Relaxed structures: P63/mmc Ti(10-11) on Fd-3m Ge(100)

3 cells of Ti(10-11) on 3 of Ge(100), with [2-1-1-3] along [001]; the film is strained by +4.5% and −1.1% in the plane and −2.0% along its normal. The learned potential PET-MAD placed the film on the substrate, for up to three pairs of terminations. DFT then relaxed up to 6 Å on each side of the interface, with the rest of the substrate held and the rest of the film rigid, and the same atoms of each slab alone.

The strained slab of P63/mmc Ti(10-11) alone (Ti36), relaxed in r2SCAN+rVV10:
36
Lattice="4.0008 4.0008 0 -8.0016 4.0008 0 0 0 25.6" pbc="T T F"
Ti -0.336 0.692 7.226
Ti -1.668 3.363 7.229
Ti -3.004 6.027 7.226
Ti 1.127 3.089 7.654
Ti -5.543 4.423 7.654
Ti -0.205 5.76 7.654
Ti -2.042 1.479 9.295
Ti -3.379 4.143 9.296
Ti -4.711 6.813 9.295
Ti 0.783 1.222 9.721
Ti -0.549 3.893 9.722
Ti -1.885 6.556 9.721
Ti -3.814 2.105 11.504
Ti 1.521 3.438 11.504
Ti -5.147 4.771 11.504
Ti -0.992 1.924 11.912
Ti -2.326 4.591 11.912
Ti -3.659 7.258 11.912
Ti 1.105 1.476 13.684
Ti -5.563 2.81 13.684
Ti -0.228 4.143 13.684
Ti -2.73 2.627 14.088
Ti 2.604 3.961 14.088
Ti -4.064 5.294 14.088
Ti -0.644 2.17 15.848
Ti -1.977 4.837 15.848
Ti -3.311 7.504 15.848
Ti -4.499 3.288 16.305
Ti 0.835 4.622 16.305
Ti -5.833 5.955 16.305
Ti -2.333 2.911 17.887
Ti 3.001 4.244 17.887
Ti -3.667 5.578 17.887
Ti 0.476 2.749 18.304
Ti -6.192 4.083 18.304
Ti -0.857 5.417 18.304
